Relaxed structures from a DFT study of O on N's site next to O on N's site in Si3N4 (P63/m)

They can include metastable forms and reference structures, such as a clean host or a free molecule. Learned potentials proposed many of the starting structures, and made any amorphous part.

A periodic cell (N94O2Si72, charge +2), relaxed in HSE06:
168
Lattice="0 -13.1593 0 11.3963 -6.5797 0 -3.7988 6.5797 11.6104" pbc="T T T"
N 8.617 -15.335 0.728
Si 5.39 -14.683 0.725
Si 10.015 -14.313 0.728
N 5.233 -12.948 0.729
N 1.373 -11.187 0.728
N 8.971 -11.159 0.725
Si 7.382 -10.555 0.713
Si -0.212 -10.488 0.728
N -0.001 -8.773 0.731
N 4.843 -8.771 0.725
Si 1.589 -8.098 0.727
Si 9.247 -8.068 0.713
Si 6.16 -7.696 0.713
N 1.403 -6.376 0.728
N 8.975 -6.39 0.725
N 5.163 -4.638 0.729
Si 3.582 -3.908 0.725
N 0.997 -2.153 0.729
N 3.798 -2.193 0.727
Si 2.421 -1.149 0.725
O 7.596 -8.773 0.752
N 10.377 -17.585 2.178
Si 7.811 -15.826 2.178
N 6.221 -15.139 2.177
N 2.401 -13.361 2.177
N 9.971 -13.355 2.178
Si 5.163 -12.009 2.176
Si 2.201 -11.641 2.178
Si 9.814 -11.64 2.177
N 3.799 -10.965 2.177
N 6.574 -10.931 2.177
Si 4.005 -9.26 2.177
N 9.977 -8.58 2.177
N 2.44 -8.539 2.178
N 6.24 -6.808 2.177
Si 1.381 -5.432 2.178
Si 8.97 -5.419 2.177
Si 6.011 -5.047 2.176
N -0.004 -4.386 2.177
N 2.771 -4.399 2.177
N 7.597 -4.389 2.177
Si 0.219 -2.683 2.176
N 8.617 -15.335 3.628
Si 5.391 -14.683 3.627
Si 10.016 -14.312 3.629
N 5.233 -12.948 3.624
N 1.372 -11.188 3.628
N 8.971 -11.158 3.629
Si 7.383 -10.555 3.64
Si -0.213 -10.487 3.629
N -0.001 -8.773 3.62
N 4.843 -8.771 3.629
O 7.596 -8.773 3.602
Si 1.589 -8.099 3.629
Si 9.247 -8.067 3.64
Si 6.16 -7.697 3.641
N 1.403 -6.376 3.628
N 8.974 -6.39 3.629
N 5.163 -4.638 3.624
Si 3.581 -3.908 3.627
N 0.997 -2.153 3.624
N 3.798 -2.193 3.63
Si 2.421 -1.149 3.627
Si 5.168 -12.009 5.08
Si 2.203 -11.64 5.08
N 3.798 -10.966 5.074
N 6.573 -10.96 5.077
Si 4.004 -9.257 5.093
N 2.432 -8.544 5.076
N -1.417 -6.78 5.076
N 6.215 -6.793 5.078
Si 1.38 -5.431 5.08
Si 8.973 -5.42 5.093
Si -1.585 -5.062 5.093
Si 6.009 -5.052 5.08
N -0.002 -4.386 5.074
N 2.774 -4.401 5.077
N 7.596 -4.387 5.074
Si 0.216 -2.679 5.08
Si 7.81 -2.669 5.08
N -1.394 -1.987 5.077
N 6.221 -1.977 5.077
N 2.398 -0.203 5.077
N -1.019 2.164 5.076
N 8.615 -15.332 6.531
N 5.218 -12.953 6.526
N 1.371 -11.191 6.531
N 8.969 -11.189 6.533
Si -0.213 -10.487 6.531
Si 7.391 -10.487 6.544
N -0.001 -8.773 6.521
N 4.818 -8.753 6.533
N 7.596 -8.773 6.49
Si 1.589 -8.1 6.531
Si 9.184 -8.094 6.544
Si -1.379 -7.732 6.531
Si 6.215 -7.738 6.544
N 1.407 -6.376 6.531
N 9.003 -6.376 6.533
N 5.166 -4.623 6.526
Si 3.584 -3.908 6.527
N 1.009 -2.163 6.526
N 3.798 -2.194 6.541
Si 5.389 -1.521 6.527
Si 2.42 -1.151 6.527
Si 5.177 -12.004 7.978
N 3.798 -10.967 7.982
N 6.577 -10.982 7.984
Si 4.007 -9.251 7.988
N 2.424 -8.55 7.982
N -1.406 -6.784 7.982
N 6.193 -6.786 7.984
Si 1.377 -5.428 7.981
Si -1.59 -5.063 7.988
Si 6.008 -5.062 7.978
N -0.001 -4.386 7.982
N 2.776 -4.4 7.981
N 7.596 -4.387 7.982
Si 0.208 -2.673 7.978
Si 7.809 -2.672 7.981
N -1.378 -1.972 7.984
N 6.219 -1.975 7.981
N 2.397 -0.205 7.981
Si -2.42 1.155 7.988
Si 2.207 1.52 7.981
N -1.021 2.174 7.982
Si 7.386 -10.488 9.438
N -0.001 -8.773 9.433
N 4.817 -8.753 9.437
N 7.596 -8.773 9.433
Si 1.59 -8.101 9.433
Si -1.378 -7.731 9.433
Si 6.216 -7.733 9.438
N 1.418 -6.373 9.437
N -2.427 -4.61 9.436
N 5.168 -4.613 9.431
Si 3.59 -3.908 9.42
N 1.017 -2.171 9.431
Si -2.21 -1.518 9.438
Si 5.386 -1.516 9.42
Si 2.417 -1.157 9.42
N -2.394 0.204 9.436
N 5.207 0.203 9.431
N 1.368 1.957 9.437
Si -0.215 2.673 9.433
N -2.789 4.415 9.437
N 3.797 -2.194 9.477
Si 5.174 -12 10.872
N 3.798 -10.967 10.891
N 6.578 -10.995 10.89
Si 4.01 -9.248 10.887
N 2.423 -8.555 10.886
N -1.402 -6.783 10.886
N 6.181 -6.78 10.89
Si 1.369 -5.43 10.882
Si -1.595 -5.062 10.886
Si 6.013 -5.062 10.872
N -0.001 -4.386 10.891
N 2.773 -4.38 10.887
N 7.596 -4.386 10.891
Si 0.206 -2.678 10.872
Si 7.815 -2.679 10.882
N -1.367 -1.964 10.89
N 6.203 -1.988 10.887
N 2.417 -0.213 10.887
Si -2.418 1.15 10.886
Si 2.209 1.529 10.882
N -1.024 2.178 10.886

A periodic cell (N94O2Si72), relaxed in HSE06:
168
Lattice="0 -13.1593 0 11.3963 -6.5797 0 -3.7988 6.5797 11.6104" pbc="T T T"
Si 2.444 -1.242 0.648
N 8.626 -15.346 0.728
Si 5.408 -14.705 0.709
Si 10.025 -14.325 0.728
N 5.258 -12.982 0.707
N 8.986 -11.17 0.709
Si 7.408 -10.473 0.715
N 7.61 -8.762 0.722
N 4.818 -8.718 0.71
Si 1.596 -8.123 0.743
Si 9.201 -8.093 0.731
Si 6.231 -7.725 0.72
N 1.404 -6.397 0.739
Si 3.611 -3.953 0.731
N 3.835 -2.251 0.674
N 1.018 -2.213 0.696
N 1.428 -11.239 0.775
Si -0.151 -10.521 0.801
N 0.008 -8.795 0.753
N 9.043 -6.367 0.759
N 5.199 -4.636 0.751
N 3.934 -10.966 2.03
N 2.462 -13.5 2.083
Si 5.27 -12.018 2.146
Si 2.407 -11.786 2.145
Si 7.815 -15.837 2.178
N 6.231 -15.141 2.174
N 9.944 -13.342 2.158
Si 9.8 -11.623 2.168
N 6.65 -10.998 2.177
Si 4.035 -9.256 2.157
N 2.419 -8.596 2.202
N 10.032 -8.543 2.183
N 6.218 -6.789 2.18
Si 1.376 -5.43 2.176
Si 9.017 -5.429 2.222
Si 6.037 -5.072 2.195
N -0.001 -4.393 2.163
N 2.783 -4.421 2.175
N 7.63 -4.392 2.197
Si 0.211 -2.685 2.157
N 10.458 -17.592 2.29
N 8.612 -15.336 3.635
Si 5.392 -14.681 3.621
Si 9.966 -14.246 3.624
N 5.213 -12.951 3.614
N 8.989 -11.168 3.634
Si 7.406 -10.48 3.639
N 7.604 -8.769 3.638
N -0.055 -8.672 3.624
N 4.824 -8.749 3.616
Si 1.576 -8.082 3.64
Si 9.192 -8.097 3.64
Si 6.224 -7.734 3.63
N 1.404 -6.36 3.628
N 5.164 -4.634 3.626
Si 3.59 -3.928 3.625
N 1.015 -2.2 3.608
N 3.815 -2.221 3.622
Si 2.425 -1.212 3.574
N 8.998 -6.376 3.669
Si -0.361 -10.343 3.795
Si 2.356 -11.704 4.412
O 1.1 -10.702 4.397
N 3.783 -10.947 5.015
N 2.336 -0.186 4.987
Si 5.177 -11.989 5.067
N 6.586 -10.987 5.084
Si 3.996 -9.23 5.066
N 2.447 -8.47 5.085
N -1.447 -6.754 5.088
N 6.178 -6.789 5.087
Si 1.375 -5.418 5.081
Si 8.897 -5.435 5.128
Si 5.965 -5.069 5.09
Si -1.593 -5.033 5.094
N 0 -4.376 5.087
N 2.772 -4.397 5.078
N 7.538 -4.385 5.089
Si 0.21 -2.665 5.073
Si 7.793 -2.676 5.087
N -1.374 -1.966 5.09
N 6.218 -1.953 5.08
N -1.176 2.232 5.196
N 8.6 -15.321 6.531
N 5.185 -12.932 6.524
N 8.966 -11.172 6.546
Si 7.375 -10.488 6.55
N -0.004 -8.767 6.526
N 4.817 -8.772 6.524
N 7.588 -8.778 6.54
Si 1.587 -8.079 6.529
Si 9.178 -8.106 6.544
Si -1.39 -7.725 6.522
Si 6.211 -7.74 6.534
N 1.39 -6.36 6.534
N 5.135 -4.606 6.537
Si 3.562 -3.874 6.529
N 3.775 -2.154 6.506
N 1.014 -2.143 6.517
Si 5.375 -1.498 6.524
Si 2.399 -1.095 6.487
Si -0.257 -10.473 6.595
N 8.966 -6.388 6.565
O 1.24 -11.152 6.808
Si 5.158 -11.998 7.988
N 3.769 -10.961 7.967
N 6.569 -10.989 8.006
Si 4.002 -9.25 7.975
N 2.424 -8.542 7.974
N -1.409 -6.778 7.971
N 6.173 -6.788 7.983
Si 1.371 -5.417 7.984
Si -1.592 -5.052 7.991
Si 5.981 -5.063 7.98
N -0.003 -4.374 7.978
N 2.762 -4.381 7.981
N 7.569 -4.386 7.98
Si 0.214 -2.66 7.973
Si 7.793 -2.671 7.974
N -1.375 -1.97 7.99
N 6.211 -1.956 7.974
N 2.371 -0.182 7.965
Si -2.452 1.149 8.011
Si 2.185 1.53 8.039
N -1.068 2.182 8.038
N 0 -8.784 9.421
N 4.824 -8.768 9.426
N 7.595 -8.784 9.444
Si 1.592 -8.105 9.428
Si -1.38 -7.743 9.406
Si 6.219 -7.741 9.432
N 1.419 -6.378 9.427
N -2.426 -4.622 9.45
N 5.156 -4.617 9.434
Si 3.579 -3.896 9.431
N 1.017 -2.16 9.426
N 3.797 -2.183 9.419
Si -2.211 -1.533 9.445
Si 5.385 -1.509 9.432
Si 2.418 -1.143 9.418
N -2.411 0.187 9.45
N 5.206 0.216 9.446
N -2.789 4.403 9.42
Si 7.387 -10.499 9.466
N 1.374 1.969 9.494
Si -0.217 2.66 9.465
Si 5.205 -12.006 10.912
N 3.822 -10.973 10.898
N 6.617 -11.003 10.943
Si 4.025 -9.261 10.881
N 2.443 -8.565 10.868
N -1.389 -6.808 10.858
N 6.188 -6.797 10.886
Si 1.392 -5.433 10.879
Si -1.577 -5.081 10.893
Si 6.005 -5.072 10.876
N 0.01 -4.396 10.858
N 2.78 -4.391 10.886
N 7.595 -4.404 10.868
Si 0.219 -2.678 10.877
Si 7.799 -2.69 10.863
N -1.373 -1.986 10.894
N 6.224 -1.966 10.88
N 2.418 -0.204 10.878
Si -2.425 1.132 10.898
Si 2.232 1.513 10.912
N -1.017 2.14 10.907

A periodic cell (N94O2Si72, charge +2), relaxed in DD-r2SCAN (24.8% exact exchange):
168
Lattice="0 -13.1054 0 11.3496 -6.5527 0 -3.7832 6.5527 11.5686" pbc="T T T"
N 8.58 -15.274 0.725
Si 5.368 -14.62 0.723
Si 9.973 -14.256 0.725
N 5.211 -12.892 0.727
N 1.37 -11.143 0.725
N 8.936 -11.113 0.722
Si 7.355 -10.511 0.711
Si -0.208 -10.445 0.725
N -0.001 -8.737 0.729
N 4.823 -8.736 0.722
O 7.566 -8.737 0.749
Si 1.582 -8.062 0.725
Si 9.207 -8.033 0.711
Si 6.135 -7.668 0.711
N 8.938 -6.362 0.722
N 1.397 -6.347 0.725
N 5.145 -4.621 0.727
Si 3.57 -3.892 0.723
N 3.782 -2.184 0.725
N 0.991 -2.146 0.727
Si 2.41 -1.146 0.723
N 10.337 -17.512 2.17
Si 7.776 -15.761 2.17
N 6.194 -15.075 2.169
N 2.391 -13.308 2.169
N 9.931 -13.303 2.17
Si 5.144 -11.957 2.169
Si 2.194 -11.595 2.17
Si 9.775 -11.594 2.17
N 3.784 -10.919 2.169
N 6.549 -10.883 2.169
Si 3.987 -9.222 2.17
N 2.429 -8.502 2.17
N 9.932 -8.545 2.169
N 6.216 -6.784 2.169
Si 1.377 -5.407 2.17
Si 8.935 -5.395 2.17
Si 5.988 -5.03 2.169
N -0.003 -4.368 2.169
N 2.762 -4.38 2.169
N 7.566 -4.371 2.169
Si 0.215 -2.671 2.169
N 8.58 -15.273 3.615
Si 5.368 -14.62 3.614
Si 9.974 -14.256 3.616
N 5.212 -12.892 3.611
N 1.37 -11.143 3.615
N 8.937 -11.112 3.616
Si 7.355 -10.511 3.627
Si -0.208 -10.445 3.616
N -0.001 -8.737 3.607
N 4.823 -8.737 3.616
O 7.566 -8.737 3.589
Si 1.582 -8.063 3.616
Si 9.207 -8.033 3.627
Si 6.135 -7.668 3.627
N 8.937 -6.362 3.616
N 1.397 -6.347 3.615
N 5.144 -4.621 3.611
Si 3.57 -3.892 3.614
N 3.782 -2.184 3.617
N 0.991 -2.145 3.611
Si 2.41 -1.146 3.614
Si 5.149 -11.957 5.062
Si 2.195 -11.595 5.062
N 3.783 -10.921 5.056
N 6.548 -10.912 5.058
Si 3.986 -9.219 5.075
N 2.421 -8.508 5.057
N -1.41 -6.754 5.057
N 6.19 -6.768 5.058
Si 1.376 -5.406 5.062
Si 8.938 -5.396 5.075
Si -1.577 -5.044 5.075
Si 5.985 -5.034 5.062
N -0.001 -4.368 5.056
N 2.765 -4.381 5.059
N 7.566 -4.369 5.056
Si 0.213 -2.667 5.062
Si 7.776 -2.657 5.062
N -1.391 -1.978 5.058
N 6.194 -1.967 5.059
N 2.389 -0.204 5.059
N -1.013 2.156 5.057
N 8.578 -15.27 6.508
N 5.197 -12.897 6.502
N 1.368 -11.146 6.508
N 8.934 -11.144 6.51
Si -0.209 -10.445 6.508
Si 7.364 -10.445 6.52
N -0.001 -8.737 6.498
N 4.796 -8.719 6.51
N 7.566 -8.737 6.466
Si 1.582 -8.064 6.508
Si 9.146 -8.058 6.52
Si -1.375 -7.703 6.508
Si 6.188 -7.708 6.521
N 1.401 -6.347 6.508
N 8.966 -6.348 6.509
N 5.147 -4.606 6.502
Si 3.572 -3.892 6.504
N 1.003 -2.156 6.502
N 3.782 -2.184 6.517
Si 5.366 -1.512 6.504
Si 2.409 -1.148 6.504
Si 5.158 -11.952 7.949
Si 5.985 -5.044 7.95
Si 0.205 -2.662 7.95
N 3.783 -10.922 7.954
N 6.553 -10.935 7.955
Si 3.988 -9.213 7.959
N 2.413 -8.514 7.953
N -1.4 -6.758 7.953
N 6.169 -6.761 7.955
Si 1.373 -5.403 7.952
Si -1.583 -5.045 7.959
N -0.001 -4.368 7.954
N 2.767 -4.38 7.953
N 7.565 -4.369 7.954
Si 7.775 -2.661 7.952
N -1.374 -1.963 7.955
N 6.192 -1.966 7.953
N 2.388 -0.207 7.953
Si -2.408 1.152 7.959
Si 2.199 1.512 7.952
N -1.014 2.167 7.953
Si 7.359 -10.445 9.404
N -0.001 -8.737 9.399
N 4.796 -8.719 9.403
N 7.566 -8.737 9.399
Si 1.583 -8.065 9.399
Si -1.374 -7.702 9.399
Si 6.19 -7.704 9.404
N 1.412 -6.344 9.403
N -2.415 -4.592 9.402
N 5.15 -4.594 9.397
Si 3.579 -3.892 9.387
N 1.012 -2.163 9.397
N 3.782 -2.184 9.443
Si -2.201 -1.509 9.404
Si 5.363 -1.507 9.387
Si 2.406 -1.154 9.387
N -2.384 0.205 9.402
N 5.186 0.205 9.397
N 1.365 1.948 9.403
Si -0.211 2.661 9.399
N -2.78 4.396 9.403
Si 5.155 -11.949 10.833
Si 3.991 -9.21 10.847
N 2.411 -8.519 10.847
N -1.396 -6.757 10.847
Si 1.366 -5.405 10.843
Si -1.587 -5.043 10.847
Si 5.99 -5.043 10.833
N 2.764 -4.36 10.849
Si 0.203 -2.666 10.833
Si 7.78 -2.667 10.843
N 6.175 -1.979 10.849
N 2.408 -0.215 10.849
Si -2.406 1.147 10.847
Si 2.201 1.519 10.843
N -1.018 2.17 10.847
N 3.783 -10.922 10.851
N 6.553 -10.949 10.851
N 6.157 -6.754 10.851
N 0 -4.368 10.851
N 7.565 -4.368 10.851
N -1.363 -1.955 10.851

A periodic cell (N94O2Si72), relaxed in DD-r2SCAN (24.8% exact exchange):
168
Lattice="0 -13.1054 0 11.3496 -6.5527 0 -3.7832 6.5527 11.5686" pbc="T T T"
Si 2.431 -1.237 0.647
N 8.586 -15.283 0.726
Si 5.383 -14.641 0.706
Si 9.98 -14.267 0.726
N 5.235 -12.925 0.704
N 8.95 -11.123 0.707
Si 7.379 -10.429 0.713
N 4.794 -8.682 0.707
N 7.577 -8.724 0.72
Si 1.586 -8.085 0.74
Si 9.16 -8.055 0.729
Si 6.202 -7.693 0.717
N 1.396 -6.367 0.737
N 5.178 -4.616 0.748
Si 3.597 -3.935 0.729
N 1.01 -2.203 0.694
N 3.817 -2.24 0.672
N 1.423 -11.191 0.772
Si -0.149 -10.476 0.799
N 0.006 -8.757 0.751
N 9.004 -6.336 0.757
N 3.917 -10.92 2.025
N 2.452 -13.445 2.076
Si 5.249 -11.966 2.138
Si 2.396 -11.738 2.138
Si 4.014 -9.217 2.15
Si 0.205 -2.672 2.15
Si 7.778 -15.769 2.171
N 6.2 -15.076 2.166
N 9.901 -13.288 2.151
Si 9.759 -11.576 2.16
N 6.623 -10.95 2.169
N 2.405 -8.558 2.195
N 9.986 -8.506 2.176
N 6.19 -6.762 2.173
Si 1.37 -5.404 2.169
Si 8.98 -5.403 2.215
Si 6.011 -5.052 2.187
N -0.003 -4.373 2.156
N 2.772 -4.399 2.168
N 7.597 -4.372 2.189
N 10.416 -17.517 2.283
N 8.571 -15.27 3.623
Si 5.366 -14.617 3.609
Si 9.92 -14.188 3.611
N 5.19 -12.894 3.602
N 8.952 -11.121 3.621
Si 7.376 -10.435 3.626
N 4.8 -8.712 3.603
N 7.57 -8.731 3.625
N -0.058 -8.634 3.613
Si 9.151 -8.059 3.627
Si 1.566 -8.045 3.627
Si 6.194 -7.702 3.617
N 1.396 -6.33 3.615
N 5.144 -4.614 3.613
Si 3.575 -3.91 3.612
N 1.007 -2.191 3.595
N 3.797 -2.209 3.61
Si 2.411 -1.207 3.562
N 8.958 -6.345 3.656
Si -0.357 -10.299 3.783
Si 2.343 -11.653 4.398
O 1.095 -10.656 4.383
Si 5.155 -11.936 5.049
N 3.765 -10.9 4.997
Si 3.975 -9.19 5.048
N 2.323 -0.184 4.969
N 6.559 -10.938 5.066
N 2.432 -8.433 5.067
N 6.15 -6.761 5.069
N -1.443 -6.727 5.07
Si 1.369 -5.392 5.063
Si 8.861 -5.408 5.11
Si -1.587 -5.013 5.076
Si 5.939 -5.048 5.072
N -0.002 -4.356 5.069
N 2.761 -4.376 5.06
N 7.505 -4.365 5.071
Si 0.204 -2.652 5.055
Si 7.755 -2.662 5.069
N -1.373 -1.955 5.072
N 6.188 -1.942 5.062
N -1.17 2.225 5.178
N 8.561 -15.257 6.508
N 5.162 -12.875 6.501
N 8.929 -11.125 6.523
Si 7.346 -10.444 6.527
N -0.007 -8.729 6.503
N 4.793 -8.735 6.501
N 7.555 -8.739 6.517
Si 9.137 -8.068 6.521
Si 1.577 -8.043 6.506
Si -1.389 -7.693 6.499
Si 6.181 -7.708 6.511
N 8.926 -6.358 6.541
N 1.382 -6.331 6.511
N 5.114 -4.585 6.514
Si 3.548 -3.856 6.506
N 1.005 -2.134 6.493
N 3.757 -2.143 6.483
Si 5.349 -1.488 6.501
Si 2.384 -1.089 6.464
Si -0.255 -10.429 6.572
O 1.235 -11.102 6.785
N 3.753 -10.914 7.939
Si 3.981 -9.21 7.946
N 2.409 -8.505 7.945
N -1.405 -6.751 7.943
Si 7.756 -2.658 7.946
Si 0.208 -2.647 7.945
N 6.18 -1.946 7.946
N 2.359 -0.181 7.936
Si 5.138 -11.945 7.96
N 6.542 -10.94 7.977
N 6.145 -6.76 7.954
Si 1.366 -5.391 7.955
Si -1.586 -5.032 7.962
Si 5.956 -5.042 7.951
N -0.005 -4.355 7.95
N 2.751 -4.36 7.953
N 7.536 -4.366 7.952
N -1.374 -1.959 7.961
Si -2.442 1.148 7.982
Si 2.176 1.524 8.009
N -1.063 2.175 8.009
Si 7.358 -10.454 9.432
N -0.002 -8.746 9.388
N 4.799 -8.731 9.392
N 7.562 -8.746 9.411
Si 1.582 -8.068 9.394
Si -1.378 -7.711 9.372
Si 6.19 -7.71 9.398
N 1.411 -6.348 9.393
N -2.416 -4.601 9.416
N 5.135 -4.597 9.4
Si 3.565 -3.878 9.397
N 1.009 -2.151 9.392
N 3.779 -2.172 9.385
Si -2.206 -1.522 9.412
Si 5.36 -1.498 9.398
Si 2.404 -1.138 9.385
N -2.403 0.191 9.416
N 5.183 0.219 9.412
Si -0.215 2.65 9.431
N -2.781 4.386 9.386
N 1.369 1.962 9.459
Si 4.003 -9.221 10.843
N 2.428 -8.527 10.829
N -1.385 -6.781 10.82
N 6.161 -6.77 10.847
Si 1.386 -5.406 10.84
Si 5.98 -5.052 10.837
N 0.009 -4.376 10.819
N 2.769 -4.37 10.847
N 7.562 -4.384 10.83
Si 0.213 -2.664 10.838
Si 7.762 -2.677 10.825
N 6.194 -1.955 10.841
N 2.406 -0.204 10.839
Si 5.183 -11.952 10.873
N 6.59 -10.954 10.904
N 3.804 -10.926 10.859
Si -1.571 -5.061 10.854
N -1.372 -1.975 10.855
Si -2.415 1.132 10.859
Si 2.222 1.507 10.873
N -1.013 2.134 10.868

A periodic cell (N94O2Si72, charge +2), relaxed in r2SCAN:
168
Lattice="0 -13.173 0 11.4081 -6.5865 0 -3.8027 6.5865 11.6245" pbc="T T T"
N 8.625 -15.351 0.729
Si 5.395 -14.696 0.726
Si 10.025 -14.329 0.728
N 5.237 -12.96 0.73
N 1.376 -11.2 0.729
N 8.983 -11.172 0.725
Si 7.393 -10.568 0.715
Si -0.209 -10.499 0.728
N -0.001 -8.782 0.731
N 4.846 -8.78 0.726
Si 1.591 -8.104 0.728
Si 9.257 -8.073 0.715
Si 6.164 -7.705 0.715
N 1.405 -6.381 0.729
N 8.985 -6.394 0.725
N 5.171 -4.643 0.73
Si 3.588 -3.912 0.726
N 0.998 -2.157 0.73
N 3.802 -2.196 0.728
Si 2.422 -1.152 0.727
O 7.605 -8.782 0.754
N 10.39 -17.602 2.18
Si 7.817 -15.841 2.181
N 6.227 -15.153 2.18
N 2.403 -13.377 2.18
N 9.983 -13.371 2.18
Si 5.169 -12.02 2.179
Si 2.204 -11.655 2.181
Si 9.826 -11.654 2.18
N 3.803 -10.976 2.18
N 6.582 -10.943 2.18
Si 4.007 -9.269 2.18
N 9.987 -8.587 2.18
N 2.442 -8.547 2.18
N 6.245 -6.816 2.18
Si 1.385 -5.436 2.181
Si 8.982 -5.423 2.18
Si 6.018 -5.054 2.179
N -0.003 -4.391 2.18
N 2.777 -4.404 2.18
N 7.605 -4.393 2.18
Si 0.218 -2.685 2.179
N 8.625 -15.351 3.633
Si 5.396 -14.696 3.632
Si 10.025 -14.329 3.633
N 5.237 -12.96 3.628
N 1.376 -11.201 3.633
N 8.983 -11.171 3.634
Si 7.393 -10.568 3.644
Si -0.21 -10.499 3.633
N -0.001 -8.782 3.624
N 4.846 -8.781 3.634
O 7.605 -8.782 3.606
Si 1.591 -8.105 3.633
Si 9.257 -8.072 3.644
Si 6.164 -7.706 3.644
N 1.406 -6.381 3.633
N 8.985 -6.394 3.634
N 5.17 -4.643 3.628
Si 3.588 -3.912 3.632
N 0.998 -2.157 3.628
N 3.802 -2.196 3.635
Si 2.422 -1.152 3.632
Si 5.175 -12.019 5.087
Si 2.206 -11.655 5.087
N 3.802 -10.977 5.081
N 6.582 -10.971 5.083
Si 4.006 -9.266 5.1
N 2.434 -8.551 5.082
N -1.418 -6.789 5.082
N 6.221 -6.802 5.083
Si 1.384 -5.435 5.087
Si 8.985 -5.424 5.1
Si -1.585 -5.07 5.1
Si 6.016 -5.059 5.087
N -0.001 -4.391 5.081
N 2.779 -4.405 5.084
N 7.605 -4.391 5.081
Si 0.215 -2.681 5.087
Si 7.816 -2.67 5.087
N -1.396 -1.987 5.083
N 6.227 -1.977 5.084
N 2.4 -0.205 5.084
N -1.018 2.167 5.082
N 8.622 -15.348 6.539
N 5.224 -12.964 6.534
N 1.374 -11.204 6.539
N 8.98 -11.202 6.541
Si -0.21 -10.499 6.539
N -0.001 -8.782 6.53
N 4.821 -8.763 6.541
N 7.605 -8.782 6.497
Si 1.591 -8.105 6.539
Si -1.382 -7.742 6.539
N 1.409 -6.38 6.539
N 9.013 -6.381 6.541
N 5.173 -4.629 6.534
Si 3.591 -3.912 6.536
N 1.009 -2.166 6.534
N 3.802 -2.196 6.549
Si 5.394 -1.52 6.536
Si 2.421 -1.154 6.536
Si 7.402 -10.499 6.551
Si 9.193 -8.099 6.551
Si 6.219 -7.748 6.552
Si 5.184 -12.014 7.988
N 3.803 -10.978 7.992
N 6.586 -10.992 7.993
Si 4.009 -9.261 7.998
N 2.426 -8.558 7.992
N -1.408 -6.793 7.992
N 6.2 -6.795 7.993
Si 1.381 -5.431 7.991
Si -1.591 -5.071 7.998
Si 6.016 -5.07 7.988
N -0.001 -4.39 7.992
N 2.781 -4.404 7.991
N 7.604 -4.391 7.992
Si 0.206 -2.675 7.988
Si 7.815 -2.674 7.991
N -1.38 -1.972 7.993
N 6.225 -1.975 7.991
N 2.4 -0.208 7.991
Si -2.42 1.158 7.998
Si 2.21 1.519 7.991
N -1.02 2.177 7.992
Si 7.397 -10.499 9.449
N -0.001 -8.782 9.444
N 4.821 -8.763 9.448
N 7.605 -8.782 9.443
Si 1.591 -8.107 9.445
Si -1.381 -7.741 9.445
Si 6.221 -7.743 9.449
N 1.42 -6.377 9.449
N -2.428 -4.616 9.448
N 5.176 -4.618 9.442
Si 3.597 -3.912 9.432
N 1.017 -2.174 9.442
Si -2.212 -1.517 9.449
Si 5.391 -1.515 9.432
Si 2.418 -1.16 9.432
N -2.395 0.206 9.448
N 5.213 0.206 9.442
N 1.372 1.958 9.449
Si -0.212 2.675 9.445
N -2.794 4.419 9.449
N 3.802 -2.196 9.489
Si 5.181 -12.01 10.885
N 3.802 -10.978 10.904
N 6.587 -11.005 10.903
Si 4.012 -9.257 10.9
N 2.424 -8.562 10.9
N -1.404 -6.792 10.9
N 6.188 -6.789 10.903
Si 1.372 -5.434 10.895
Si -1.596 -5.069 10.9
Si 6.021 -5.069 10.885
N -0.001 -4.391 10.904
N 2.778 -4.384 10.901
N 7.604 -4.391 10.904
Si 0.204 -2.68 10.885
Si 7.821 -2.681 10.895
N -1.369 -1.965 10.903
N 6.209 -1.988 10.901
N 2.419 -0.215 10.901
Si -2.418 1.153 10.9
Si 2.213 1.528 10.895
N -1.023 2.181 10.9
